Relaxed surfaces of Rh3Pd4As10P4 (P21/c)

Miller indices refer to the conventional cell with roughly a = 20.4 Å, b = 5.9 Å, c = 5.9 Å, beta = 93.3°. A slab's termination, or an adsorbate's site, needn't be the most stable one. Unless it was free, the lattice is the bulk crystal's, which may come from another functional.

A (100) slab with CO added as an adsorbate (As40COP16Pd16Rh12), relaxed in r2SCAN with the first 40 atoms held:
86
Lattice="5.9377 5.9381 0 -5.9377 5.9381 0 0 0 33.1732" pbc="T T F"
As 1.067 3.716 5.95
As -1.902 5.191 5.95
As 4.036 5.191 5.95
As 1.067 9.654 5.95
Pd -1.138 2.986 6.773
Pd -4.106 5.921 6.773
Pd 1.831 5.921 6.773
Pd -1.138 8.924 6.773
As -0.504 0.623 7.336
As -0.504 6.561 7.336
As -3.473 8.284 7.336
As 2.465 8.284 7.336
As -0.43 3.692 9.036
As -3.398 5.215 9.036
As 2.539 5.215 9.036
As -0.43 9.63 9.036
Rh 1.801 2.969 9.65
Rh -1.167 5.938 9.65
Rh 4.77 5.938 9.65
Rh 1.801 8.907 9.65
As -1.875 2.267 10.334
As -4.844 6.641 10.334
As 1.094 6.641 10.334
As -1.875 8.205 10.334
As 1.128 3.641 11.899
As -1.841 5.267 11.899
As 4.097 5.267 11.899
As 1.128 9.579 11.899
Pd -1.166 2.975 12.667
Pd -4.135 5.932 12.667
Pd 1.802 5.932 12.667
Pd -1.166 8.914 12.667
As -0.494 0.669 13.379
As -0.494 6.607 13.379
As -3.463 8.238 13.379
As 2.475 8.238 13.379
As -0.451 3.666 14.968
As -3.42 5.241 14.968
As 2.517 5.241 14.968
As -0.451 9.604 14.968
Pd 1.816 2.987 15.721
Pd -1.153 5.923 15.721
Pd 4.784 5.921 15.719
Pd 1.815 8.924 15.718
As -1.813 2.295 16.374
As -4.782 6.614 16.372
As 1.157 6.611 16.376
As -1.812 8.236 16.379
P 1.254 3.663 18.025
P -1.715 5.247 18.02
P 4.222 5.246 18.023
P 1.25 9.604 18.017
Rh -1.032 2.981 18.658
Rh -4.004 5.937 18.657
Rh 1.933 5.93 18.663
Rh -1.037 8.915 18.67
P -0.296 0.748 18.997
P -0.297 6.678 19.005
P -3.267 8.17 19.009
P 2.671 8.168 18.99
P -0.269 3.72 20.725
P -3.235 5.19 20.712
P 2.7 5.179 20.726
P -0.274 9.664 20.732
Rh -2.489 2.971 21.05
Rh -5.456 5.948 21.06
Rh 0.484 5.936 21.074
Rh -2.502 8.899 21.081
P 1.132 2.295 21.748
P -1.794 6.625 21.661
P 4.151 6.625 21.658
P 1.18 8.227 21.669
As -1.876 3.631 23.362
As -4.786 5.294 23.372
As 1.119 5.355 23.442
As -1.865 9.558 23.428
Pd -2.455 6.005 23.831
Pd 3.473 6.016 23.83
Pd 0.507 8.876 23.83
Pd 0.51 2.953 24.008
As -0.305 0.671 24.739
As 2.653 8.165 24.732
As -0.335 6.765 24.76
As -3.155 8.156 24.872
C 0.173 3.455 25.881
O -0.024 3.677 26.975

A (100) slab with CO added as an adsorbate (As40COP16Pd16Rh12), relaxed in r2SCAN with the first 44 atoms held:
86
Lattice="5.9377 5.9381 0 -5.9377 5.9381 0 0 0 33.1732" pbc="T T F"
As -0.409 0.776 5.964
As -0.409 6.714 5.964
As -3.378 8.131 5.964
As 2.56 8.131 5.964
Pd 0.436 2.923 6.859
Pd -2.533 5.984 6.859
Pd 3.405 5.984 6.859
Pd 0.436 8.861 6.859
As -1.914 3.605 7.257
As -4.883 5.302 7.257
As 1.055 5.302 7.257
As -1.914 9.543 7.257
P 1.198 2.283 9.008
P -1.771 6.624 9.008
P 4.167 6.624 9.008
P 1.198 8.221 9.008
Rh -2.469 2.961 9.614
Rh -5.438 5.946 9.614
Rh 0.5 5.946 9.614
Rh -2.469 8.899 9.614
P -0.241 3.714 9.96
P -3.21 5.193 9.96
P 2.728 5.193 9.96
P -0.241 9.652 9.96
P -0.292 0.745 11.665
P -0.292 6.683 11.665
P -3.261 8.163 11.665
P 2.677 8.163 11.665
Rh -1.033 2.977 12.011
Rh -4.002 5.93 12.011
Rh 1.935 5.93 12.011
Rh -1.033 8.915 12.011
P 1.256 3.663 12.646
P -1.712 5.244 12.646
P 4.225 5.244 12.646
P 1.256 9.601 12.646
As -1.812 2.296 14.294
As -4.781 6.611 14.294
As 1.157 6.611 14.294
As -1.812 8.234 14.294
Pd 1.816 2.984 14.951
Pd -1.153 5.923 14.951
Pd 4.785 5.923 14.951
Pd 1.816 8.922 14.951
As -0.452 3.669 15.703
As -3.422 5.241 15.707
As 2.515 5.24 15.705
As -0.453 9.605 15.706
As -0.488 0.681 17.282
As -0.494 6.611 17.294
As -3.456 8.229 17.287
As 2.48 8.227 17.287
Pd -1.163 2.982 18
Pd -4.132 5.931 18.004
Pd 1.802 5.927 18.006
Pd -1.162 8.916 18.003
As 4.1 5.264 18.742
As 1.136 9.586 18.749
As 1.133 3.639 18.755
As -1.849 5.267 18.765
As -1.875 2.254 20.317
As -4.835 6.647 20.34
As 1.078 6.662 20.337
As -1.88 8.184 20.334
Rh 1.807 2.958 21.016
Rh -1.177 5.938 21.023
Rh 4.783 5.944 20.994
Rh 1.816 8.91 21.001
As -0.43 3.694 21.604
As 2.544 5.22 21.604
As -0.419 9.629 21.605
As -3.434 5.245 21.734
As -0.53 0.636 23.284
As -0.507 6.576 23.313
As -3.471 8.336 23.33
As 2.491 8.279 23.273
Pd -1.122 2.992 23.874
Pd 1.845 5.938 23.877
Pd -1.123 8.947 23.878
Pd -4.099 5.955 24.051
As 1.062 3.762 24.725
As 4.052 5.215 24.713
As 1.104 9.545 24.739
As -1.782 5.202 24.792
C -4.445 6.488 25.94
O -4.607 6.681 27.046
